Relaxed structures: Pmmn Cu3Sn(100) on Pnma SrCaGe(001)

3 cells of Cu3Sn(100) on 2 of SrCaGe(001), with [001] along [010]; the film is strained by +3.5% and −1.2% in the plane and −0.9% along its normal. The learned potential PET-MAD placed the film on the substrate, for up to three pairs of terminations. DFT then relaxed up to 6 Å on each side of the interface, with the rest of the substrate held and the rest of the film rigid, and the same atoms of each slab alone.

The interface (20 Ca, 54 Cu, 20 Ge, 18 Sn and 20 Sr atoms), relaxed in r2SCAN+rVV10:
132
Lattice="4.9227 0 0 0 16.178 0 0 0 48" pbc="T T F"
Sr 3.694 3.718 6.976
Sr 3.694 11.807 6.976
Ge 1.229 1.967 7.81
Ca 1.225 7.097 7.793
Ge 1.229 10.056 7.81
Ca 1.225 15.186 7.793
Ca 3.692 1.132 9.277
Ca 3.692 9.221 9.277
Ge 3.687 6.144 9.412
Ge 3.687 14.233 9.412
Sr 1.23 3.943 10.209
Sr 1.23 12.032 10.209
Sr 1.232 7.968 11.48
Sr 1.232 16.057 11.48
Ge 3.692 2.159 12.167
Ge 3.692 10.248 12.167
Ca 3.692 5.239 12.457
Ca 3.692 13.328 12.457
Ca 1.231 2.85 13.81
Ca 1.231 10.939 13.81
Ge 1.231 5.931 14.1
Ge 1.231 14.02 14.1
Sr 3.692 0.174 14.765
Sr 3.692 8.263 14.765
Sr 3.692 4.219 16.06
Sr 3.692 12.308 16.06
Ge 1.231 1.886 16.724
Ge 1.231 9.975 16.724
Ca 1.231 6.894 17.015
Ca 1.231 14.983 17.015
Ca 3.692 1.195 18.368
Ca 3.692 9.284 18.368
Ge 3.692 6.203 18.658
Ge 3.692 14.292 18.658
Sr 1.231 3.87 19.323
Sr 1.231 11.959 19.323
Sr 1.231 7.915 20.617
Sr 1.231 16.004 20.617
Ge 3.692 2.159 21.282
Ge 3.692 10.248 21.282
Ca 3.692 5.239 21.573
Ca 3.692 13.328 21.573
Ca 1.231 2.85 22.926
Ca 1.231 10.939 22.926
Ge 1.231 5.931 23.216
Ge 1.231 14.02 23.216
Sr 3.697 0.177 23.865
Sr 3.709 8.276 23.894
Sr 3.716 4.282 25.044
Sr 3.666 12.268 25.102
Ge 1.272 1.706 25.691
Ge 1.259 10.029 25.767
Ca 1.236 14.956 26.252
Ca 1.286 7.12 26.405
Ca 3.767 9.343 27.531
Ca 3.773 1.044 27.624
Ge 3.775 6.127 27.805
Ge 3.638 13.943 27.828
Sr 1.271 3.872 27.86
Sr 1.16 11.994 28.382
Cu 2.231 6.698 29.661
Cu 4.564 7.755 29.933
Sn 2.277 15.284 29.956
Sn 1.991 9.312 30.128
Cu 4.757 14.352 30.082
Cu 4.841 5.429 30.171
Cu 3.497 12.35 30.158
Cu 4.888 0.566 30.332
Cu 2.484 1.693 30.264
Cu 4.781 2.925 30.374
Cu 4.424 10.164 30.465
Sn 2.45 4.267 30.725
Sn 0.688 12.374 31.995
Sn 0.967 7.043 32.246
Cu 3.202 13.766 32.236
Cu 3.355 0.109 32.299
Cu 3.409 8.548 32.294
Cu 3.093 11.11 32.335
Cu 0.672 15.066 32.318
Cu 0.334 4.317 32.439
Cu 3.447 6.033 32.355
Sn 0.964 1.598 32.518
Cu 3.424 2.63 32.528
Cu 0.773 9.734 32.498
Sn 2.38 4.351 34.383
Cu 4.832 8.378 34.449
Cu 4.796 11.093 34.396
Cu 2.577 12.408 34.427
Cu 4.8 13.687 34.361
Cu 4.78 0.137 34.469
Cu 4.834 3.017 34.546
Cu 4.829 5.685 34.492
Cu 2.638 7.065 34.463
Sn 2.384 9.726 34.548
Sn 2.326 15.049 34.473
Cu 2.679 1.562 34.571
Cu 3.334 0.289 36.595
Sn 0.876 1.611 36.552
Cu 3.333 2.935 36.595
Cu 0.585 4.308 36.602
Cu 3.334 5.681 36.595
Sn 0.876 7.004 36.552
Cu 3.333 8.328 36.595
Cu 0.585 9.701 36.602
Cu 3.334 11.074 36.595
Sn 0.876 12.397 36.552
Cu 3.333 13.72 36.595
Cu 0.585 15.093 36.602
Cu 4.866 0.307 38.692
Cu 2.551 1.613 38.678
Cu 4.868 2.917 38.693
Sn 2.378 4.309 38.704
Cu 4.866 5.699 38.692
Cu 2.551 7.005 38.678
Cu 4.868 8.31 38.693
Sn 2.378 9.702 38.704
Cu 4.866 11.092 38.692
Cu 2.551 12.398 38.678
Cu 4.868 13.703 38.693
Sn 2.378 15.094 38.704
Cu 3.361 0.322 40.721
Cu 3.359 2.903 40.72
Cu 0.599 4.31 40.743
Cu 3.361 5.715 40.721
Cu 3.359 8.296 40.72
Cu 0.599 9.703 40.743
Cu 3.361 11.107 40.721
Cu 3.359 13.688 40.72
Cu 0.599 15.095 40.743
Sn 0.883 1.615 41.052
Sn 0.883 7.007 41.052
Sn 0.883 12.4 41.052

The strained slab of Pmmn Cu3Sn(100) alone (54 Cu and 18 Sn atoms), relaxed in r2SCAN+rVV10:
72
Lattice="4.9227 0 0 0 16.178 0 0 0 25.6" pbc="T T F"
Sn 2.372 4.32 7.268
Sn 2.372 9.715 7.267
Sn 2.372 15.107 7.268
Cu 4.818 0.228 7.582
Cu 2.658 1.624 7.58
Cu 4.82 3.018 7.582
Cu 4.816 5.611 7.582
Cu 2.667 7.018 7.581
Cu 4.817 8.424 7.582
Cu 4.82 11.017 7.581
Cu 2.658 12.411 7.58
Cu 4.819 13.808 7.582
Cu 3.312 0.227 9.623
Sn 0.88 1.624 9.612
Cu 3.313 3.022 9.622
Cu 0.718 4.32 9.633
Cu 3.311 5.618 9.624
Sn 0.878 7.017 9.605
Cu 3.312 8.416 9.624
Cu 0.718 9.714 9.633
Cu 3.313 11.012 9.622
Sn 0.88 12.41 9.612
Cu 3.313 13.808 9.623
Cu 0.717 15.107 9.633
Cu 4.83 0.24 11.724
Cu 2.689 1.625 11.713
Cu 4.83 3.01 11.724
Cu 4.831 5.636 11.722
Cu 2.685 7.017 11.712
Cu 4.831 8.399 11.722
Cu 4.83 11.025 11.723
Cu 2.688 12.409 11.713
Cu 4.83 13.793 11.724
Sn 2.363 4.321 11.786
Sn 2.363 9.713 11.786
Sn 2.363 15.106 11.786
Sn 0.898 1.624 13.812
Sn 0.898 7.017 13.812
Sn 0.898 12.409 13.812
Cu 3.356 0.301 13.855
Cu 3.355 2.948 13.855
Cu 0.607 4.32 13.863
Cu 3.356 5.694 13.855
Cu 3.355 8.34 13.855
Cu 0.607 9.713 13.863
Cu 3.356 11.087 13.855
Cu 3.355 13.733 13.855
Cu 0.607 15.106 13.863
Cu 2.573 1.625 15.938
Cu 2.573 7.018 15.938
Cu 2.573 12.411 15.938
Cu 4.888 0.319 15.952
Cu 4.89 2.93 15.952
Sn 2.4 4.321 15.964
Cu 4.888 5.712 15.952
Cu 4.89 8.323 15.952
Sn 2.4 9.714 15.964
Cu 4.888 11.104 15.952
Cu 4.89 13.715 15.952
Sn 2.4 15.107 15.964
Cu 3.383 0.335 17.981
Cu 3.381 2.916 17.98
Cu 0.621 4.322 18.003
Cu 3.383 5.727 17.981
Cu 3.381 8.308 17.98
Cu 0.621 9.715 18.003
Cu 3.383 11.12 17.981
Cu 3.381 13.701 17.98
Cu 0.621 15.108 18.003
Sn 0.905 1.627 18.312
Sn 0.905 7.02 18.312
Sn 0.905 12.412 18.312
